Relaxed surfaces of Ga2InAlO6 (Cm)

Miller indices refer to the conventional cell with roughly a = 12.4 Å, b = 3.1 Å, c = 5.9 Å, beta = 103.3°. A slab's termination, or an adsorbate's site, needn't be the most stable one. Unless it was free, the lattice is the bulk crystal's, which may come from another functional.

A (100) slab (3 Al, 6 Ga, 3 In and 18 O atoms), relaxed in r2SCAN with the first 12 atoms held:
30
Lattice="3.09 0 0 0 5.9179 0 0 0 30.603" pbc="T T F"
O 0 5.814 11.36
O 1.545 4.576 13.207
O 1.545 1.586 13.352
In 0 0.171 13.523
Ga 1.545 3.104 14.362
O 0 3.175 15.378
O 0 0.123 15.618
Ga 1.545 0.178 16.626
O 1.545 1.896 17.285
Al 0 3.018 17.264
O 1.545 4.384 17.396
O 0 3.146 19.243
O 0 0.182 7.25
O 0 3.011 7.266
In 1.545 1.595 7.491
Ga 0 4.561 8.27
O 1.545 4.568 9.314
O 1.545 1.571 9.597
Ga 0 1.613 10.579
Al 1.545 4.442 11.188
O 0 3.327 11.267
O 0 0.119 19.387
In 1.545 4.639 19.566
Ga 0 1.655 20.323
O 1.545 1.733 21.342
O 1.545 4.629 21.708
Ga 0 4.647 22.738
Al 1.545 1.701 23.156
O 0 0.487 23.417
O 0 2.899 23.447

A (010) slab (7 Al, 14 Ga, 7 In and 42 O atoms), relaxed in r2SCAN:
70
Lattice="5.9179 0 0 -2.8591 12.0734 0 0 0 23.6101" pbc="T T F"
O 3.511 2.537 6.285
O 2.824 10.167 6.93
In 3.042 4.329 7.006
O 2.898 6.281 7.118
O -0.08 9.578 7.122
O -0.025 6.152 7.24
O 0.612 1.829 7.287
Ga 4.777 1.892 7.357
Ga -1.506 10.673 7.385
Al -0.079 7.828 7.664
O 4.34 0.445 8.529
In 1.496 10.335 8.476
O 4.536 3.795 8.59
Ga 0.092 4.977 8.607
O 1.609 3.823 8.659
Ga 2.942 7.151 8.685
O -1.207 11.938 8.71
Al 1.345 1.777 8.873
O -1.327 7.975 8.939
O 1.29 8.06 8.86
O 2.867 10.206 10.146
Ga 4.413 1.126 10.237
O 2.702 1.936 10.241
In 3.091 4.092 10.204
O 0.209 1.82 10.307
O 0.047 5.943 10.255
O 2.921 6.162 10.265
O 0.077 9.88 10.251
Ga -1.413 10.979 10.292
Al -0.069 7.873 10.354
O 4.314 0.188 11.805
Al 1.348 1.843 11.805
O 1.543 3.775 11.805
O 4.442 3.905 11.805
Ga 0.064 4.92 11.805
Ga 2.995 7.147 11.805
O -1.243 7.928 11.805
O 1.285 7.982 11.805
In 1.584 10.16 11.805
O -1.357 12.029 11.805
O 0.209 1.82 13.303
O 2.921 6.162 13.345
Al -0.069 7.873 13.256
Ga -1.413 10.979 13.318
Ga 4.413 1.126 13.373
O 2.702 1.936 13.369
In 3.091 4.092 13.406
O 0.047 5.943 13.355
O 0.077 9.88 13.359
O 2.867 10.206 13.464
Al 1.345 1.777 14.737
O -1.327 7.975 14.671
O 1.29 8.06 14.75
Ga 2.942 7.151 14.925
O -1.207 11.938 14.9
O 1.609 3.823 14.951
O 4.536 3.795 15.021
Ga 0.092 4.977 15.004
O 4.34 0.445 15.081
In 1.496 10.335 15.134
Al -0.079 7.828 15.946
Ga -1.506 10.673 16.225
O 0.612 1.829 16.323
Ga 4.777 1.892 16.253
O -0.025 6.152 16.37
O 2.898 6.281 16.492
O -0.08 9.578 16.488
In 3.042 4.329 16.604
O 2.824 10.167 16.68
O 3.511 2.537 17.325

A (20-1) slab (3 Al, 6 Ga, 3 In and 18 O atoms), relaxed in r2SCAN with the first 10 atoms held:
30
Lattice="3.09 0 0 1.545 7.5224 0 0 0 27.5369" pbc="T T F"
Ga 1.545 0.344 11.919
O 3.09 1.185 12.476
O 1.545 3.994 12.74
O 3.09 6.312 12.905
In 3.09 2.838 13.766
Al 1.545 5.659 13.817
O 3.09 4.738 14.835
O 1.545 2.131 15.003
O 1.545 7.079 15.069
Ga 1.545 0.414 15.618
O 3.09 4.757 7.189
Ga 1.545 4.013 7.809
O 3.09 0.116 7.966
O 1.545 2.318 8.329
In 3.09 6.477 8.599
Al 3.09 1.531 9.118
O 1.545 5.143 9.518
O 1.545 0.574 10.112
O 3.09 2.941 10.416
Ga 1.545 3.832 10.867
Ga 3.09 4.449 16.689
O 1.545 5.294 17.193
O 1.545 0.481 17.46
O 3.09 3.058 17.917
In 1.545 6.849 18.653
Al 1.545 1.899 18.784
O 3.09 1.177 19.504
Ga 3.09 4.073 19.694
O 3.09 5.853 19.651
O 1.545 3.259 20.122

A (40-1) slab (4 Al, 8 Ga, 4 In and 24 O atoms), relaxed in r2SCAN with the first 12 atoms held:
40
Lattice="3.09 0 0 1.545 12.0305 0 0 0 26.7877" pbc="T T F"
O 3.09 10.439 11.584
O 1.545 5.464 12.334
O 3.09 0.467 12.723
In 3.09 3.996 12.821
Ga 3.09 9.345 13.109
O 3.09 7.528 13.401
Ga 1.545 1.039 13.566
O 1.545 2.858 13.679
Al 1.545 6.568 13.982
O 1.545 9.898 13.953
O 3.09 5.32 14.553
O 1.545 0.345 15.304
O 1.545 5.566 7.592
O 3.09 8.283 7.593
Ga 1.545 7.361 7.87
Al 3.09 4.561 8.33
O 1.545 3.433 8.596
O 1.545 10.757 9.386
In 3.09 9.465 9.556
O 3.09 5.538 9.856
O 1.545 7.852 9.874
Ga 1.545 2.406 10.154
O 1.545 0.646 10.483
Ga 1.545 6.173 10.644
O 3.09 3.047 10.955
Al 1.545 11.688 11.014
O 1.545 7.31 15.669
In 1.545 10.863 15.893
Ga 3.09 4.283 16.09
Ga 3.09 7.874 16.54
O 3.09 9.659 16.568
O 3.09 2.554 16.733
O 1.545 4.815 16.935
Al 1.545 1.135 17.112
O 3.09 0.212 17.468
O 3.09 7.175 18.262
Ga 3.09 2.931 18.731
In 1.545 5.869 18.756
O 1.545 2.007 18.857
O 3.09 4.606 19.473
